Relaxed structures: P63/mmc GaS(0001) on P-3m1 HfS2(0001)

1 cell of GaS(0001) on 1 of HfS2(0001), with [1-210] along [11-20]; the film is strained by +1.4% and +1.4% in the plane and −0.5% along its normal. The learned potential PET-MAD placed the film on the substrate, for up to three pairs of terminations. DFT then relaxed up to 6 Å on each side of the interface, with the rest of the substrate held and the rest of the film rigid, and the same atoms of each slab alone.

The interface (6 Ga, 4 Hf and 14 S atoms), relaxed in r2SCAN+rVV10:
24
Lattice="3.6298 0 0 -1.8149 3.1435 0 0 0 57.6" pbc="T T F"
S 1.813 1.04 7.036
Hf 1.81 3.13 8.471
S -0.003 2.088 9.906
S 1.815 1.048 12.917
Hf 0 0 14.353
S 0 2.096 15.789
S 1.815 1.048 18.802
Hf 0 0 20.238
S 0 2.096 21.674
S 1.805 1.057 24.67
Hf 3.619 0.01 26.109
S -0.01 2.106 27.547
S 1.805 1.074 30.622
Ga -0.01 2.122 31.67
Ga -0.01 2.122 34.108
S 1.805 1.074 35.155
S -0.01 2.122 38.306
Ga 1.805 1.074 39.359
Ga 1.805 1.074 41.8
S -0.009 2.122 42.852
S 1.806 1.074 46.004
Ga -0.007 2.123 47.058
Ga -0.012 2.123 49.506
S 1.803 1.076 50.565

The strained slab of P63/mmc GaS(0001) alone (6 Ga and 6 S atoms), relaxed in r2SCAN+rVV10:
12
Lattice="3.6298 0 0 -1.8149 3.1435 0 0 0 33.6" pbc="T T F"
S 1.803 1.075 6.835
Ga -0.011 2.123 7.884
Ga -0.011 2.123 10.323
S 1.804 1.075 11.37
S -0.011 2.123 14.521
Ga 1.804 1.075 15.575
Ga 1.804 1.075 18.015
S -0.01 2.123 19.067
S 1.805 1.075 22.22
Ga -0.009 2.124 23.273
Ga -0.013 2.124 25.721
S 1.802 1.077 26.78
